Relaxed structures: La4BiTe7

One point defect at a time was put into La4BiTe7: Te vacancy (site 4 of 5); Te vacancy (site 5 of 5); La vacancy (next to 9 Te). The perfect cell has 24 atoms. Its lattice was held, and the atoms relaxed.

La4BiTe7 (P-4m2), relaxed in r2SCAN:
{"group": "P-4m2", "cell": {"a": 4.549, "c": 18.858}, "sites": [["Bi", "1a", 0, 0, 0], ["La", "2g", 0, 0.5, 0.3645], ["La", "2g", 0, 0.5, 0.8584], ["Te", "1b", 0.5, 0.5, 0], ["Te", "1c", 0.5, 0.5, 0.5], ["Te", "1d", 0, 0, 0.5], ["Te", "2g", 0, 0.5, 0.1871], ["Te", "2g", 0, 0.5, 0.6811]]}

La4BiTe7 (P-4m2), relaxed in PBEsol:
{"group": "P-4m2", "cell": {"a": 4.477, "c": 18.483}, "sites": [["Bi", "1a", 0, 0, 0], ["La", "2g", 0, 0.5, 0.3645], ["La", "2g", 0, 0.5, 0.8583], ["Te", "1b", 0.5, 0.5, 0], ["Te", "1c", 0.5, 0.5, 0.5], ["Te", "1d", 0, 0, 0.5], ["Te", "2g", 0, 0.5, 0.1864], ["Te", "2g", 0, 0.5, 0.6803]]}

A neutral Te vacancy (site 4 of 5) in La4BiTe7 (P-4m2), 24-atom cell, relaxed in r2SCAN:
23
Lattice="-4.549 4.549 0 -4.549 -4.549 0 4.549 0 18.8584" pbc="T T T"
Bi -4.549 -0.003 0.017
Bi 0 0.003 0.017
Te -6.8 2.275 0.031
Te -2.298 2.275 0.031
La -4.549 -2.275 2.567
La -4.549 2.275 2.694
Te -6.824 0 3.649
Te -2.275 0 3.649
Te -4.549 2.275 6.038
La -6.824 0 6.977
La -2.275 0 6.977
Te -2.295 -2.275 9.362
Te -4.549 -0.022 9.362
Te 0 0.022 9.362
Te -2.254 2.275 9.362
La 0 -2.275 11.924
La 0 2.275 11.919
Te -2.275 0 12.806
Te 2.275 0 12.806
Te 0 -2.275 15.322
Te 0 2.275 15.321
La -2.275 0 16.184
La 2.275 0 16.184

A neutral Te vacancy (site 4 of 5) in La4BiTe7 (P-4m2), 24-atom cell, relaxed in PBEsol:
23
Lattice="-4.4768 4.4768 0 -4.4768 -4.4768 0 4.4768 0 18.4832" pbc="T T T"
Bi -4.477 -4.47 0.017
Bi -4.477 -0.007 0.017
Te -6.692 2.238 0.028
Te -2.261 2.238 0.028
La -4.477 -2.238 2.555
La -4.477 2.238 2.632
Te -6.715 0 3.543
Te -2.238 0 3.543
Te -4.477 2.238 5.928
La -6.715 0 6.804
La -2.238 0 6.804
Te -2.253 -2.238 9.184
Te -4.477 -0.016 9.184
Te 0 0.016 9.184
Te -2.224 2.238 9.184
La 0 -2.238 11.707
La 0 2.238 11.7
Te -2.238 0 12.543
Te 2.238 0 12.543
Te 0 -2.238 15.035
Te 0 2.238 15.033
La -2.238 0 15.867
La 2.238 0 15.867

A neutral Te vacancy (site 5 of 5) in La4BiTe7 (P-4m2), 24-atom cell, relaxed in r2SCAN:
23
Lattice="-4.549 4.549 0 -4.549 -4.549 0 4.549 0 18.8584" pbc="T T T"
La -4.549 -2.275 2.642
La -4.549 2.275 2.628
Te -6.824 0 3.488
Te -2.275 0 3.488
Te -4.549 -2.275 6.006
Te -4.549 2.275 6.005
La -6.824 0 6.897
La -2.275 0 6.897
Te -2.271 -2.275 9.45
Te -4.549 0.004 9.449
Te 0 -0.004 9.449
Te -2.278 2.275 9.45
La 0 2.275 11.842
La 0 -2.275 11.975
Te -2.275 0 12.965
Te 2.275 0 12.965
Te 0 -2.275 15.35
La -2.275 0 16.266
La 2.275 0 16.266
Te -2.26 -2.275 18.799
Te 2.26 -2.275 18.799
Bi 0 0.039 18.795
Bi 0 4.51 18.795

A neutral Te vacancy (site 5 of 5) in La4BiTe7 (P-4m2), 24-atom cell, relaxed in PBEsol:
23
Lattice="-4.4768 4.4768 0 -4.4768 -4.4768 0 4.4768 0 18.4832" pbc="T T T"
La -4.477 -2.238 2.599
La -4.477 2.238 2.588
Te -6.715 0 3.409
Te -2.238 0 3.409
Te -4.477 -2.238 5.905
Te -4.477 2.238 5.904
La -6.715 0 6.751
La -2.238 0 6.751
Te -2.237 -2.238 9.26
Te -4.477 0.002 9.26
Te 0 -0.002 9.26
Te -2.24 2.238 9.26
La 0 -2.238 11.74
La 0 2.238 11.654
Te -2.238 0 12.675
Te 2.238 0 12.675
Te 0 -2.238 15.055
La -2.238 0 15.917
La 2.238 0 15.917
Te -2.229 -2.238 18.434
Bi 0 0.029 18.432
Te -2.248 2.238 18.434
Bi 0 4.448 18.432

A neutral La vacancy (next to 9 Te) in La4BiTe7 (P-4m2), 24-atom cell, relaxed in r2SCAN:
23
Lattice="-4.549 4.549 0 -4.549 -4.549 0 4.549 0 18.8584" pbc="T T T"
Te -6.782 -2.275 0.015
Te -2.316 -2.275 0.015
La -4.549 -2.275 2.708
La -4.549 2.275 2.699
Te -6.824 0 3.502
Te -2.275 0 3.502
Te -4.549 -2.275 5.993
Te -4.549 2.275 5.973
La -6.824 0 6.872
La -2.275 0 6.872
Te -2.276 -2.275 9.422
Te -4.549 -0.002 9.42
Te 0 0.002 9.42
Te -2.273 2.275 9.422
La 0 -2.275 12.124
Te -2.275 0 12.887
Te 2.275 0 12.887
Te 0 -2.275 15.414
Te 0 2.275 15.433
La -2.275 0 16.047
La 2.275 0 16.047
Bi 0 0.025 18.823
Bi 0 4.524 18.823

A neutral La vacancy (next to 9 Te) in La4BiTe7 (P-4m2), 24-atom cell, relaxed in PBEsol:
23
Lattice="-4.4768 4.4768 0 -4.4768 -4.4768 0 4.4768 0 18.4832" pbc="T T T"
La -4.477 -2.238 2.631
La -4.477 2.238 2.626
Te -6.715 0 3.417
Te -2.238 0 3.417
Te -4.477 -2.238 5.892
Te -4.477 2.238 5.877
La -6.715 0 6.749
La -2.238 0 6.749
Te -2.242 -2.238 9.258
Te -4.477 -0.004 9.256
Te 0 0.004 9.256
Te -2.234 2.238 9.258
La 0 -2.238 11.863
Te -2.238 0 12.608
Te 2.238 0 12.608
Te 0 -2.238 15.119
Te 0 2.238 15.096
La -2.238 0 15.753
La 2.238 0 15.753
Bi 0 0.022 18.438
Bi 0 4.455 18.438
Te -2.21 -2.238 18.479
Te 2.21 -2.238 18.479
